Relaxed point defects in CdSnN2 (Pna21)

Each is one defect in a periodic cell, named by the atoms that it adds and removes. Nearby atoms may have rearranged, and its site needn't be the most stable one. Unless it was free, the lattice is the bulk crystal's, which may come from another functional.

One Cd vacancy (Cd15N32Sn16, charge -1, atomic moments summing to 0.7 μB), loosely relaxed in r2SCAN:
63
Lattice="-6.0652 -7.1772 5.7361 6.0652 -7.1772 5.7361 -6.0652 7.1772 5.7361" pbc="T T T"
Cd -0.483 -0.866 2.805
N -0.394 -4.357 4.941
N -3.419 0.781 4.94
N -3.612 -2.56 5.142
N -0.585 -1.016 5.128
Cd 0.466 -6.289 5.726
Cd -2.565 -4.492 5.746
Sn 0.473 -2.68 5.741
Sn -2.542 -0.897 5.747
Cd -5.549 0.885 5.744
Cd -2.532 2.712 5.73
Cd 3.536 -4.511 5.753
Sn -5.565 -2.673 5.768
Sn -5.594 4.497 5.751
N -2.635 -7.953 7.804
N 3.415 -7.96 7.803
N -5.67 -2.797 7.818
N 0.398 -2.799 7.802
N -2.629 -0.774 7.805
N -5.664 4.36 7.808
N 0.599 -6.155 8.012
N -2.431 -4.592 8.026
N 3.625 -4.598 8.024
N -5.474 1.013 8.021
N -2.434 2.567 8.012
N -5.479 -6.173 8.123
Cd -3.525 -9.87 8.597
Cd 2.535 -9.884 8.595
Cd -0.507 -8.064 8.59
Sn -3.522 -6.267 8.591
Sn 2.569 -6.272 8.614
Sn -6.517 -4.512 8.598
Sn -0.463 -4.482 8.614
Cd -3.527 -2.688 8.613
Cd -6.589 -0.891 8.63
Cd -0.464 -0.846 8.604
Sn -3.501 0.901 8.617
Sn -6.544 2.687 8.62
N -0.493 -11.409 10.633
N -9.379 0.818 10.635
N -3.383 -6.396 10.664
N -6.484 -4.353 10.673
N -0.371 -4.389 10.678
N -3.451 0.775 10.677
N -0.684 -1.158 10.785
N -3.616 -9.756 10.881
N -0.58 -8.191 10.877
N -9.697 -2.565 10.884
N -3.652 -2.577 10.889
N -6.675 -1.023 10.902
Cd -5.54 -6.274 11.397
Cd -2.523 -4.472 11.45
Sn -2.557 -8.08 11.479
Sn -5.618 -2.686 11.487
Sn -8.668 -0.861 11.473
Sn -2.576 -0.904 11.48
N -2.643 -7.96 13.532
N -5.67 -2.807 13.549
N -5.449 -6.149 13.696
N -2.435 -4.597 13.721
Cd -3.532 -9.868 14.34
Sn -6.519 -4.509 14.335
Sn -3.492 -6.27 14.369

One Sn vacancy (Cd16N32Sn15, charge -4), relaxed in r2SCAN:
63
Lattice="-6.0652 -7.1772 5.7361 6.0652 -7.1772 5.7361 -6.0652 7.1772 5.7361" pbc="T T T"
Cd -0.508 -0.878 2.88
N -0.356 -4.387 4.938
N -3.429 0.769 4.921
N -3.519 -2.608 5.082
N -0.565 -1.003 5.148
Cd 0.503 -6.308 5.736
Cd -5.573 -6.174 5.69
Cd -2.59 -4.437 5.703
Cd 3.636 -4.416 5.689
Sn 0.452 -2.683 5.747
Sn -2.592 -0.966 5.69
Cd -5.579 0.786 5.712
Sn -5.601 4.501 5.743
Cd -2.607 2.681 5.766
N -2.674 -7.967 7.811
N 3.439 -7.946 7.805
N 0.378 -2.818 7.814
N -2.598 -0.745 7.771
N -5.679 4.38 7.805
N -5.474 -6.152 7.984
N 0.609 -6.183 8.001
N -2.4 -4.648 7.995
N 3.625 -4.593 7.992
N -5.45 1.052 7.996
N -2.469 2.589 8.003
Cd -3.452 -2.699 8.518
Cd -6.582 -0.852 8.488
Cd -3.535 -9.881 8.631
Cd 2.391 -9.863 8.639
Cd -0.461 -8.205 8.633
Sn -3.511 -6.276 8.621
Sn 2.572 -6.271 8.608
Sn -0.447 -4.529 8.624
Cd -0.491 -0.863 8.615
Sn -3.484 0.908 8.62
Sn -6.537 2.693 8.621
Sn -6.548 -4.512 8.68
N -5.602 -2.746 8.773
N -0.445 -11.612 10.606
N -3.502 -6.359 10.672
N -0.355 -4.371 10.676
N -9.48 0.771 10.671
N -3.443 0.769 10.679
N -0.652 -8.093 10.801
N -6.594 -4.532 10.762
N -3.654 -9.724 10.898
N -9.705 -2.556 10.862
N -3.528 -2.592 10.895
N -6.694 -0.96 10.88
N -0.574 -1.004 10.893
Sn -5.607 -2.73 11.137
Sn -2.528 -8.049 11.424
Cd -5.579 -6.315 11.525
Cd -2.511 -4.499 11.469
Sn -8.628 -0.897 11.495
Sn -2.552 -0.901 11.486
N -5.69 -2.844 13.314
N -2.667 -7.954 13.507
N -2.428 -4.611 13.741
N -5.45 -6.165 13.755
Cd -3.527 -9.866 14.311
Sn -3.496 -6.272 14.351
Sn -6.52 -4.448 14.35

One Sn vacancy (Cd16N32Sn15, charge -3, atomic moments summing to 0.7 μB), loosely relaxed in r2SCAN:
63
Lattice="-6.0652 -7.1772 5.7361 6.0652 -7.1772 5.7361 -6.0652 7.1772 5.7361" pbc="T T T"
Cd -0.506 -0.88 2.897
N -0.339 -4.397 4.933
N -3.437 0.76 4.934
N -3.542 -2.658 5.053
N -0.589 -1.004 5.162
Cd 0.532 -6.3 5.735
Cd -5.522 -6.224 5.726
Cd -2.556 -4.445 5.712
Cd 3.529 -4.389 5.738
Sn 0.437 -2.681 5.746
Sn -2.629 -1.005 5.677
Cd -5.601 0.75 5.7
Sn -5.594 4.506 5.743
Cd -2.615 2.676 5.766
N -2.672 -7.96 7.816
N 3.452 -7.931 7.805
N 0.384 -2.815 7.813
N -2.612 -0.756 7.758
N -5.683 4.384 7.802
N 0.618 -6.172 8.001
N -5.476 -6.146 7.993
N -2.395 -4.645 8.001
N 3.629 -4.589 8.007
N -5.446 1.053 7.988
N -2.46 2.593 8.03
Cd -3.458 -2.708 8.513
Cd -6.584 -0.855 8.473
Cd -3.549 -9.863 8.627
Cd 2.435 -9.854 8.607
Cd -0.466 -8.163 8.643
Sn -3.508 -6.268 8.625
Sn 2.574 -6.271 8.621
Sn -0.442 -4.521 8.626
Cd -0.506 -0.88 8.597
Sn -3.488 0.895 8.606
Sn -6.534 2.695 8.619
Sn -6.554 -4.521 8.711
N -5.608 -2.751 8.777
N -0.539 -11.714 10.551
N -3.505 -6.354 10.677
N -0.351 -4.371 10.681
N -9.479 0.775 10.675
N -3.382 0.8 10.672
N -0.645 -8.188 10.828
N -6.584 -4.519 10.797
N -3.668 -9.712 10.891
N -9.693 -2.556 10.876
N -3.52 -2.574 10.895
N -0.56 -0.979 10.886
N -6.684 -0.934 10.877
Sn -5.597 -2.696 11.118
Sn -2.536 -8.044 11.429
Cd -5.583 -6.332 11.531
Cd -2.509 -4.491 11.461
Sn -8.616 -0.892 11.5
Sn -2.538 -0.893 11.492
N -5.667 -2.792 13.312
N -2.678 -7.951 13.51
N -2.423 -4.614 13.731
N -5.461 -6.157 13.788
Sn -6.507 -4.413 14.215
Cd -3.528 -9.858 14.325
Sn -3.485 -6.265 14.355

One interstitial N atom (Cd16N33Sn16, charge +1), loosely relaxed in r2SCAN:
65
Lattice="-6.0652 -7.1772 5.7361 6.0652 -7.1772 5.7361 -6.0652 7.1772 5.7361" pbc="T T T"
Cd -0.535 -0.919 2.926
N -3.45 0.817 4.935
N -0.383 -4.349 4.953
N -3.668 -2.455 5.125
N -0.616 -1.007 5.191
Cd 0.482 -6.282 5.755
N -3.695 -5.864 5.84
Cd 3.469 -4.45 5.753
Sn -5.609 -2.683 5.77
Sn 0.48 -2.654 5.779
Sn -2.581 -0.821 5.775
Cd -5.566 0.895 5.764
Cd -2.535 2.651 5.769
Sn -5.606 4.497 5.778
Cd -5.98 -6.219 5.893
Cd -2.382 -4.06 5.884
N -2.596 -8.03 7.84
N 3.421 -7.947 7.819
N -5.669 -2.815 7.825
N 0.391 -2.797 7.832
N -2.654 -0.765 7.833
N -5.677 4.383 7.832
N 0.596 -6.153 8.02
N 3.626 -4.59 8.019
N -5.479 1.022 8.045
N -2.457 2.571 8.034
N -5.545 -6.175 8.097
N -2.402 -4.555 8.069
Sn -3.505 -6.269 8.437
Cd 2.521 -9.855 8.609
Cd -0.46 -8.055 8.65
Sn 2.564 -6.257 8.615
Cd -3.553 -2.67 8.639
Cd -6.575 -0.889 8.58
Cd -0.515 -0.886 8.606
Sn -6.535 2.694 8.626
Cd -3.557 -9.9 8.654
Sn -6.555 -4.465 8.669
Sn -0.435 -4.486 8.663
Sn -3.515 0.909 8.654
N -3.422 -6.402 10.555
N -0.461 -11.498 10.667
N -6.473 -4.362 10.72
N -0.383 -4.365 10.713
N -9.374 0.533 10.663
N -3.434 0.778 10.71
N -3.637 -9.731 10.904
N -0.584 -8.181 10.908
N -9.716 -2.652 10.858
N -3.598 -2.598 10.901
N -6.597 -1.05 10.867
N -0.606 -1.014 10.89
Sn -2.563 -8.047 11.432
Cd -5.526 -6.289 11.408
Cd -2.528 -4.524 11.41
Sn -5.547 -2.715 11.509
Sn -2.585 -0.917 11.504
Sn -8.5 -1.192 11.578
N -2.64 -7.944 13.508
N -5.675 -2.803 13.56
N -5.489 -6.153 13.746
N -2.439 -4.572 13.746
Sn -3.51 -6.246 14.229
Cd -3.533 -9.86 14.312
Sn -6.553 -4.479 14.348

One interstitial N atom (Cd16N33Sn16, charge +3), loosely relaxed in r2SCAN:
65
Lattice="-6.0652 -7.1772 5.7361 6.0652 -7.1772 5.7361 -6.0652 7.1772 5.7361" pbc="T T T"
Cd -0.498 -0.841 2.474
N -0.46 -4.514 4.788
N -3.35 0.785 4.947
N -3.597 -2.544 5.179
Sn 0.778 -3.053 5.32
Cd 0.442 -6.379 5.737
Cd -5.503 -6.213 5.743
Cd -2.538 -4.462 5.723
Cd -5.538 0.897 5.688
Cd -2.542 2.722 5.742
Sn -5.609 4.498 5.732
Cd 3.666 -4.561 5.758
Sn -5.596 -2.663 5.751
Sn -2.696 -0.869 5.922
N -0.515 -1.481 6.078
N -0.385 -1.956 7.298
N 0.431 -2.999 7.452
N -2.633 -7.902 7.747
N 3.384 -7.972 7.837
N -5.701 -2.803 7.8
N -5.681 4.347 7.821
N -2.815 -0.708 7.938
N -5.548 1.013 7.93
N 0.61 -6.154 8.002
N -5.481 -6.128 8.036
N -2.445 -4.569 8.003
N 3.605 -4.599 8.017
N -2.457 2.56 7.999
Cd -3.455 -9.845 8.418
Sn -6.654 2.638 8.465
Cd 2.485 -9.873 8.631
Cd -0.523 -8.059 8.593
Sn -3.508 -6.261 8.59
Sn 2.572 -6.277 8.629
Sn -0.51 -4.587 8.648
Sn -6.553 -4.469 8.627
Cd -3.588 -2.696 8.628
Cd -6.6 -0.886 8.557
Sn -3.639 1.003 8.663
Cd -0.779 -0.468 8.938
N -3.46 -6.433 10.643
N -9.491 0.81 10.64
N -0.337 -11.525 10.656
N -3.382 -9.809 10.707
N -6.49 -4.384 10.681
N -0.415 -4.354 10.669
N -3.481 0.817 10.717
N -6.698 -1.046 10.817
N -0.566 -8.163 10.863
N -9.723 -2.555 10.856
N -3.675 -2.581 10.883
N -0.645 -0.97 11.073
Cd -2.581 -4.474 11.421
Sn -8.646 -0.873 11.434
Sn -2.53 -8.07 11.454
Cd -5.471 -6.148 11.537
Sn -5.64 -2.683 11.476
Sn -2.677 -0.907 11.509
N -2.712 -7.964 13.501
N -5.695 -2.762 13.53
N -2.554 -4.596 13.678
N -5.531 -6.113 13.753
Sn -3.559 -6.276 14.329
Sn -6.565 -4.416 14.346
Cd -3.421 -9.862 14.363

One interstitial N atom (Cd16N33Sn16, charge -1), loosely relaxed in r2SCAN:
65
Lattice="-6.0652 -7.1772 5.7361 6.0652 -7.1772 5.7361 -6.0652 7.1772 5.7361" pbc="T T T"
Cd -0.515 -0.906 2.701
N -0.393 -4.302 4.842
N -3.468 0.797 4.904
N -0.659 -0.932 4.96
N -3.64 -2.567 5.139
Sn -5.631 4.45 5.457
Sn 0.43 -2.571 5.613
Cd -5.569 -6.279 5.708
Cd 0.454 -6.219 5.691
Cd -2.482 -4.452 5.727
Cd 3.504 -4.452 5.691
Sn -2.575 -0.881 5.707
Cd -2.533 2.678 5.733
Sn -5.6 -2.694 5.756
Cd -5.547 0.796 5.815
N -0.002 -2.309 7.571
N -5.712 4.379 7.603
N 3.386 -7.955 7.773
N -2.642 -7.945 7.819
N -5.655 -2.809 7.814
N -2.761 -0.72 7.756
N 0.574 -6.265 7.969
N -5.467 -6.155 7.971
N -2.433 -4.63 8.012
N 3.66 -4.637 7.957
N -2.452 2.588 8.009
N -5.525 1.028 8.051
Cd -3.621 -9.864 8.481
Sn -6.565 2.748 8.511
Cd 2.506 -9.854 8.599
Cd -0.53 -8.116 8.615
Sn -3.528 -6.282 8.613
Sn 2.544 -6.266 8.581
Sn -6.519 -4.503 8.595
N 0.534 -3.065 8.63
Cd -3.476 -2.69 8.562
Cd -6.576 -0.895 8.599
Cd -0.665 -0.569 8.624
Sn -3.562 0.952 8.616
Sn -0.541 -4.752 8.812
N -0.407 -11.535 10.663
N -3.469 -6.408 10.671
N -6.466 -4.353 10.651
N -9.493 0.798 10.677
N -3.467 0.803 10.669
N -3.637 -9.741 10.783
N -3.656 -2.555 10.838
N -0.644 -0.974 10.846
N -0.619 -8.222 10.888
N -0.522 -4.551 10.868
N -9.638 -2.579 10.937
N -6.676 -0.981 10.868
Cd -5.606 -6.292 11.448
Sn -5.621 -2.656 11.448
Sn -2.597 -8.091 11.464
Cd -2.658 -4.477 11.518
Sn -8.639 -0.886 11.5
Sn -2.604 -0.887 11.459
N -2.647 -7.954 13.526
N -5.679 -2.779 13.504
N -5.457 -6.043 13.706
N -2.495 -4.589 13.771
Sn -6.551 -4.426 14.34
Cd -3.356 -9.893 14.401
Sn -3.517 -6.276 14.353

One interstitial N atom (Cd16N33Sn16, charge -3), loosely relaxed in r2SCAN:
65
Lattice="-6.0652 -7.1772 5.7361 6.0652 -7.1772 5.7361 -6.0652 7.1772 5.7361" pbc="T T T"
N -2.376 2.576 2.316
Cd -0.367 -0.881 2.846
N -0.356 -4.357 4.779
N -3.326 0.801 4.994
N -3.624 -2.546 5.082
N -0.568 -1.049 5.128
Cd -2.575 -4.444 5.556
Cd -5.551 -6.313 5.709
Sn -5.59 -2.697 5.712
Sn 0.469 -2.744 5.711
Sn -2.521 -0.913 5.745
Cd -5.516 0.865 5.68
Cd -2.537 2.809 5.713
Sn -5.523 4.487 5.674
Cd 0.414 -6.252 5.803
Cd 3.551 -4.53 5.784
N -1.806 -5.855 6.977
N -5.699 4.349 7.728
N 0.347 -2.917 7.76
N -5.698 -2.786 7.765
N -2.633 -0.771 7.796
N -2.752 -8.176 7.946
N 3.544 -7.948 7.858
N -5.376 -6.141 7.979
N -5.475 0.961 7.97
N -2.442 2.517 7.989
N 0.723 -6.229 8.088
Cd 2.552 -9.885 8.498
Sn -3.334 -6.214 8.538
Sn -0.623 -4.632 8.492
Sn -6.551 2.656 8.49
Cd -3.61 -10.011 8.635
Cd -0.552 -8.056 8.569
Sn -6.457 -4.498 8.61
Cd -0.499 -0.98 8.58
Cd -6.635 -0.902 8.611
Sn -3.521 0.887 8.623
Sn 2.649 -6.279 8.675
Cd -3.639 -2.538 8.69
N -2.596 -4.338 9.052
N -9.6 0.774 10.504
N -0.18 -4.408 10.608
N -0.399 -11.562 10.662
N -3.459 -6.532 10.657
N -6.439 -4.358 10.67
N -3.447 0.79 10.684
N -3.615 -9.863 10.91
N -0.582 -8.215 10.864
N -9.606 -2.415 10.9
N -6.668 -1.015 10.857
N -0.607 -1.032 10.854
N -3.676 -2.478 11.025
Cd -2.469 -4.49 11.292
Sn -2.573 -8.158 11.43
Cd -5.535 -6.293 11.403
Sn -5.633 -2.654 11.514
Sn -2.554 -0.867 11.529
Sn -8.56 -0.642 11.633
N -2.663 -8.033 13.489
N -2.461 -4.647 13.617
N -5.693 -2.837 13.574
N -5.531 -6.206 13.681
Sn -3.539 -6.327 14.221
Sn -6.55 -4.533 14.338
Cd -3.581 -9.903 14.382

One interstitial N atom (Cd16N33Sn16, charge +2, atomic moments summing to 0.7 μB), loosely relaxed in r2SCAN:
65
Lattice="-6.0652 -7.1772 5.7361 6.0652 -7.1772 5.7361 -6.0652 7.1772 5.7361" pbc="T T T"
Cd -0.53 -0.916 2.923
N -3.446 0.81 4.938
N -0.361 -4.353 4.96
N -3.644 -2.501 5.154
N -0.619 -1.025 5.182
N -3.76 -5.808 5.511
Cd 0.51 -6.277 5.762
Cd 3.469 -4.459 5.755
Sn -5.596 -2.695 5.78
Sn 0.5 -2.652 5.78
Sn -2.582 -0.832 5.778
Cd -5.559 0.887 5.772
Cd -2.553 2.658 5.767
Sn -5.611 4.5 5.79
Cd -6.055 -6.258 5.933
Cd -2.31 -4.048 5.937
N 3.428 -7.95 7.823
N -5.676 -2.803 7.834
N 0.389 -2.806 7.832
N -2.652 -0.769 7.833
N -5.676 4.38 7.839
N -2.628 -7.961 7.865
N 0.605 -6.158 8.022
N 3.628 -4.589 8.021
N -5.479 1.017 8.048
N -2.457 2.578 8.034
N -5.508 -6.158 8.099
N -2.414 -4.589 8.086
Cd -3.561 -9.898 8.644
Cd 2.518 -9.846 8.632
Cd -0.446 -8.05 8.644
Sn -3.516 -6.255 8.618
Sn 2.572 -6.26 8.619
Cd -3.559 -2.668 8.633
Cd -6.563 -0.881 8.604
Cd -0.526 -0.907 8.617
Sn -6.524 2.688 8.636
Sn -6.555 -4.455 8.669
Sn -0.428 -4.498 8.665
Sn -3.51 0.908 8.651
N -9.377 0.563 10.488
N -0.435 -11.527 10.688
N -3.428 -6.396 10.69
N -6.491 -4.358 10.72
N -0.36 -4.37 10.714
N -3.423 0.777 10.705
N -3.624 -9.741 10.887
N -0.56 -8.197 10.894
N -9.719 -2.589 10.875
N -3.624 -2.597 10.893
N -6.612 -1.034 10.896
N -0.627 -1.031 10.893
Sn -2.527 -8.096 11.435
Cd -5.606 -6.298 11.411
Cd -2.49 -4.463 11.415
Sn -5.561 -2.721 11.521
Sn -2.607 -0.926 11.508
Sn -8.489 -1.181 11.63
N -2.619 -7.973 13.5
N -5.679 -2.807 13.572
N -5.519 -6.166 13.744
N -2.429 -4.554 13.752
Sn -3.523 -6.234 13.988
Cd -3.539 -9.868 14.33
Sn -6.559 -4.48 14.365

One interstitial Cd atom (Cd17N32Sn16, charge +2), loosely relaxed in r2SCAN:
65
Lattice="-6.0652 -7.1772 5.7361 6.0652 -7.1772 5.7361 -6.0652 7.1772 5.7361" pbc="T T T"
Cd -0.49 -0.911 2.849
N -0.105 -4.394 4.811
N -3.406 0.742 4.938
Cd -2.196 -4.461 5.123
N -0.604 -1.063 5.118
N -3.686 -2.631 5.168
Cd -5.745 -6.454 5.605
Cd 0.558 -6.335 5.738
Cd 3.522 -4.504 5.742
Sn 0.534 -2.678 5.736
Sn -5.74 -2.547 5.654
Sn -2.571 -0.949 5.742
Cd -5.528 0.913 5.698
Sn -5.584 4.463 5.709
Cd -2.576 2.691 5.752
Cd -4.187 -4.519 6.748
N -2.654 -7.989 7.834
N 3.445 -7.967 7.83
N -5.65 -2.871 7.751
N 0.391 -2.843 7.781
N -2.624 -0.813 7.792
N -5.625 4.387 7.76
N 0.593 -6.171 8.001
N -5.42 -6.105 7.998
N 3.597 -4.624 8.013
N -5.417 0.939 7.96
N -2.429 2.548 8.017
N -8.45 2.556 8.109
N -2.494 -4.656 8.186
Cd -0.511 -8.054 8.547
Sn -6.403 2.653 8.485
Cd -3.507 -9.913 8.618
Cd 2.516 -9.874 8.56
Sn 2.553 -6.294 8.623
Sn -0.481 -4.511 8.598
Cd -6.53 -0.913 8.636
Cd -0.5 -0.939 8.556
Sn -3.464 0.872 8.612
Sn -6.608 -4.492 8.673
Sn -3.483 -6.4 8.804
Cd -3.495 -2.594 8.77
N -0.38 -11.543 10.701
N -6.501 -4.378 10.712
N -0.407 -4.387 10.663
N -9.538 0.83 10.711
N -3.39 0.751 10.667
N -0.67 -8.076 10.829
N -3.501 -6.404 10.834
N -0.668 -1.123 10.823
N -3.57 -9.744 10.894
N -9.686 -2.552 10.874
N -6.685 -1.014 10.905
N -3.67 -2.601 10.977
Cd -5.661 -6.306 11.518
Cd -2.522 -4.483 11.509
Sn -5.65 -2.697 11.524
Sn -8.656 -0.88 11.508
Sn -2.595 -0.931 11.516
Sn -2.59 -8.076 11.567
N -2.607 -7.989 13.618
N -5.686 -2.82 13.579
N -5.478 -6.184 13.788
Sn -3.508 -6.301 14.347
Cd -3.553 -9.901 14.352
Sn -6.538 -4.508 14.367

One interstitial Sn atom (Cd16N32Sn17, charge +4), loosely relaxed in r2SCAN:
65
Lattice="-6.0652 -7.1772 5.7361 6.0652 -7.1772 5.7361 -6.0652 7.1772 5.7361" pbc="T T T"
Cd -0.529 -0.899 2.85
N -3.529 0.794 4.889
N -3.815 4.319 5.041
N -0.493 -4.463 5.068
N -3.742 -2.405 5.065
N -0.626 -0.993 5.111
Cd 1.237 -5.72 5.624
Cd -2.814 -4.219 5.608
Cd -5.55 -6.299 5.75
Sn -2.585 -0.838 5.701
Cd -2.503 2.6 5.717
Sn -5.642 -2.632 5.798
Sn 0.391 -2.637 5.776
Cd -5.61 0.877 5.799
Sn -5.716 4.375 5.83
Sn -1.252 -6.401 6.534
N -2.55 -7.876 7.664
N 3.412 -7.968 7.771
N -2.267 -4.924 7.777
N -5.696 -2.797 7.85
N 0.353 -2.783 7.823
N -2.591 -0.786 7.756
N 0.494 -6.136 7.891
N -5.659 4.333 7.893
N -5.505 -6.16 8.01
N 3.611 -4.646 7.977
N -2.383 2.619 7.973
N -5.428 1.003 8.09
N -8.503 2.563 8.086
Cd 2.532 -9.863 8.547
Sn -3.411 0.924 8.523
Cd -3.516 -9.911 8.64
Sn 2.543 -6.311 8.575
Sn -6.56 -4.495 8.636
Cd -3.625 -2.549 8.614
Cd -0.484 -0.865 8.645
Sn -3.591 -6.333 8.662
Sn -0.464 -4.406 8.719
Cd -6.575 -0.856 8.657
Sn -6.54 2.638 8.668
Cd -0.486 -8.255 8.791
N -3.038 0.808 10.549
N -0.259 -11.533 10.664
N -3.49 -6.409 10.696
N -0.554 -4.442 10.739
N -6.468 -4.305 10.683
N -3.651 -2.544 10.85
N -9.338 0.724 10.774
N -3.685 -9.769 10.907
N -0.522 -1.065 10.919
N -0.679 -8.172 10.962
N -6.832 -0.936 11.005
Sn -8.908 -1.238 11.349
Cd -2.318 -11.54 11.466
Sn -2.643 -8.075 11.549
Cd -5.611 -6.257 11.508
Cd -2.672 -4.494 11.542
Sn -5.619 -2.624 11.498
Sn -2.492 -0.937 11.469
N -5.649 -2.804 13.533
N -2.643 -7.983 13.611
N -5.436 -6.173 13.787
Cd -3.559 -9.942 14.231
Sn -6.486 -4.495 14.347
Sn -3.483 -6.29 14.409

One interstitial Sn atom (Cd16N32Sn17, charge +2), loosely relaxed in r2SCAN:
65
Lattice="-6.0652 -7.1772 5.7361 6.0652 -7.1772 5.7361 -6.0652 7.1772 5.7361" pbc="T T T"
Cd -0.472 -0.904 2.828
N -0.231 -4.381 4.833
Cd -2.319 -3.906 4.793
N -3.757 -2.256 4.879
N -3.409 0.885 4.921
N -0.596 -1.036 5.109
Cd 0.485 -6.303 5.744
Cd 3.502 -4.502 5.727
Sn -5.611 -2.64 5.718
Sn -2.571 -0.8 5.701
Cd -5.541 0.852 5.68
Cd -2.531 2.742 5.742
Sn -5.591 4.45 5.724
Sn 0.504 -2.687 5.751
Sn -3.858 -4.882 6.698
N 3.507 -7.885 7.765
N 0.372 -2.886 7.797
N -5.646 -2.815 7.804
N -2.637 -0.832 7.763
N -5.627 4.379 7.777
N -2.626 -8.045 7.9
N -5.426 0.924 7.949
N 0.602 -6.199 8.012
N -5.271 -6.081 7.955
N 3.65 -4.605 7.985
N -2.435 2.521 7.996
N -8.471 2.581 8.162
Cd 2.435 -9.741 8.343
N -2.517 -4.796 8.342
Cd -0.515 -0.972 8.532
Sn -6.391 2.628 8.488
Cd -3.507 -9.965 8.648
Cd -0.48 -8.091 8.636
Sn 2.576 -6.254 8.605
Sn -0.482 -4.558 8.634
Sn -6.539 -4.492 8.623
Sn -3.475 0.855 8.591
Cd -3.527 -2.645 8.719
Cd -6.542 -0.912 8.663
Sn -3.465 -6.552 8.995
N -3.446 0.766 10.646
N -0.43 -11.526 10.68
N -6.459 -4.417 10.667
N -0.409 -4.408 10.696
N -0.684 -1.157 10.799
N -9.557 0.763 10.805
N -3.605 -9.747 10.92
N -0.646 -8.184 10.913
N -9.698 -2.562 10.899
N -6.698 -1.012 10.925
N -3.472 -6.459 10.999
N -3.668 -2.601 10.957
Cd 0.215 -13.61 11.192
Cd -2.524 -4.478 11.523
Sn -5.662 -2.706 11.465
Sn -2.609 -0.907 11.461
Cd -5.65 -6.303 11.592
Sn -8.649 -0.926 11.565
Sn -2.543 -8.158 11.675
N -5.745 -2.832 13.507
N -2.627 -8.005 13.713
N -5.48 -6.194 13.865
Cd -3.56 -9.934 14.388
Sn -3.503 -6.301 14.424
Sn -6.556 -4.495 14.359

One interstitial Sn atom (Cd16N32Sn17, charge +3, atomic moments summing to 0.8 μB), loosely relaxed in r2SCAN:
65
Lattice="-6.0652 -7.1772 5.7361 6.0652 -7.1772 5.7361 -6.0652 7.1772 5.7361" pbc="T T T"
Cd -0.495 -0.95 2.831
N -0.167 -4.393 4.816
Cd -2.256 -4.015 4.824
N -3.411 0.834 4.92
N -3.723 -2.407 5.019
N -3.495 -6.33 5.089
N -0.59 -1.049 5.1
Cd 0.504 -6.32 5.736
Cd 3.504 -4.501 5.73
Sn 0.531 -2.687 5.739
Sn -5.678 -2.606 5.703
Sn -2.557 -0.833 5.72
Cd -5.537 0.881 5.675
Cd -2.561 2.736 5.742
Sn -5.596 4.445 5.705
Sn -3.961 -4.833 6.699
N 3.482 -7.904 7.793
N -5.583 -2.9 7.77
N 0.382 -2.876 7.781
N -2.617 -0.823 7.774
N -5.615 4.37 7.757
N -2.635 -8.019 7.892
N -5.289 -6.059 7.934
N -5.41 0.905 7.941
N 0.59 -6.19 8.003
N 3.634 -4.602 7.991
N -2.43 2.534 8.002
N -8.451 2.587 8.171
N -2.551 -4.742 8.264
Cd 2.444 -9.766 8.41
Cd -0.503 -0.973 8.533
Sn -6.365 2.618 8.474
Cd -3.5 -9.947 8.639
Cd -0.493 -8.073 8.61
Sn 2.562 -6.254 8.605
Sn -6.568 -4.505 8.649
Sn -0.493 -4.54 8.597
Sn -3.459 0.86 8.599
Cd -6.516 -0.931 8.655
Cd -3.505 -2.605 8.754
Sn -3.473 -6.516 8.966
N -0.393 -11.544 10.693
N -6.482 -4.415 10.688
N -0.428 -4.407 10.661
N -3.425 0.765 10.654
N -0.707 -1.174 10.797
N -3.576 -9.735 10.914
N -0.659 -8.144 10.893
N -9.701 -2.532 10.887
N -6.707 -1.016 10.914
N -3.481 -6.427 10.969
N -3.686 -2.604 10.973
Cd 0.177 -13.643 11.199
Cd -2.525 -4.462 11.539
Sn -5.675 -2.708 11.489
Sn -2.625 -0.919 11.484
Cd -5.66 -6.307 11.586
Sn -8.657 -0.894 11.563
Sn -2.559 -8.121 11.663
N -5.73 -2.824 13.538
N -2.606 -7.985 13.71
N -5.473 -6.194 13.86
Cd -3.56 -9.916 14.377
Sn -3.5 -6.282 14.413
Sn -6.55 -4.499 14.36

N in place of one Cd atom (Cd15N33Sn16, charge +1), loosely relaxed in r2SCAN:
64
Lattice="-6.0652 -7.1772 5.7361 6.0652 -7.1772 5.7361 -6.0652 7.1772 5.7361" pbc="T T T"
Cd -0.673 -1.145 2.906
N -3.426 0.79 4.917
N -0.409 -4.378 4.969
N -3.644 -2.538 5.091
N -0.602 -1.013 5.125
N -3.743 -6.398 5.361
Cd 0.5 -6.313 5.747
Cd 3.515 -4.521 5.685
Sn -5.626 -2.626 5.686
Sn -2.579 -0.88 5.741
Cd -2.49 2.68 5.668
Cd -2.485 -4.313 5.796
Sn 0.465 -2.68 5.782
Cd -5.542 0.928 5.762
Sn -5.625 4.5 5.76
N -4.898 -6.046 6.003
N -5.009 -6.005 7.319
N 3.409 -7.963 7.776
N -5.644 -2.781 7.754
N 0.401 -2.789 7.834
N -2.64 -0.802 7.791
N -5.663 4.306 7.829
N -2.558 -8.083 7.927
N -2.476 2.54 7.932
N 0.598 -6.169 8.017
N -2.368 -4.594 8.023
N 3.62 -4.628 7.961
N -5.488 0.982 8.036
N -8.556 2.526 8.124
Sn -6.528 -4.482 8.407
Cd 2.456 -9.885 8.545
Sn -3.299 -6.318 8.608
Sn 2.565 -6.288 8.601
Cd -3.522 -2.702 8.609
Cd -6.611 -0.894 8.583
Sn -3.509 0.879 8.596
Sn -6.552 2.628 8.645
Cd -3.543 -9.965 8.684
Cd -0.41 -8.116 8.655
Sn -0.414 -4.48 8.657
Cd -0.523 -0.881 8.677
N -6.418 -4.422 10.48
N -0.573 -11.303 10.583
N -3.466 -6.379 10.652
N -0.409 -4.384 10.714
N -3.463 0.753 10.653
N -3.645 -9.727 10.939
N -0.619 -8.086 10.937
N -9.705 -2.581 10.89
N -3.636 -2.574 10.87
N -0.599 -1.058 10.884
N -6.733 -1.011 10.858
Sn -5.615 -2.71 11.382
Sn -2.529 -0.901 11.442
Sn -2.591 -8.051 11.524
Cd -5.59 -6.28 11.464
Cd -2.55 -4.472 11.504
Sn -8.634 -1.009 11.628
N -5.706 -2.84 13.433
N -2.711 -7.906 13.621
N -5.549 -6.147 13.735
Cd -3.531 -9.879 14.344
Sn -3.652 -6.261 14.442
Sn -6.6 -4.464 14.351
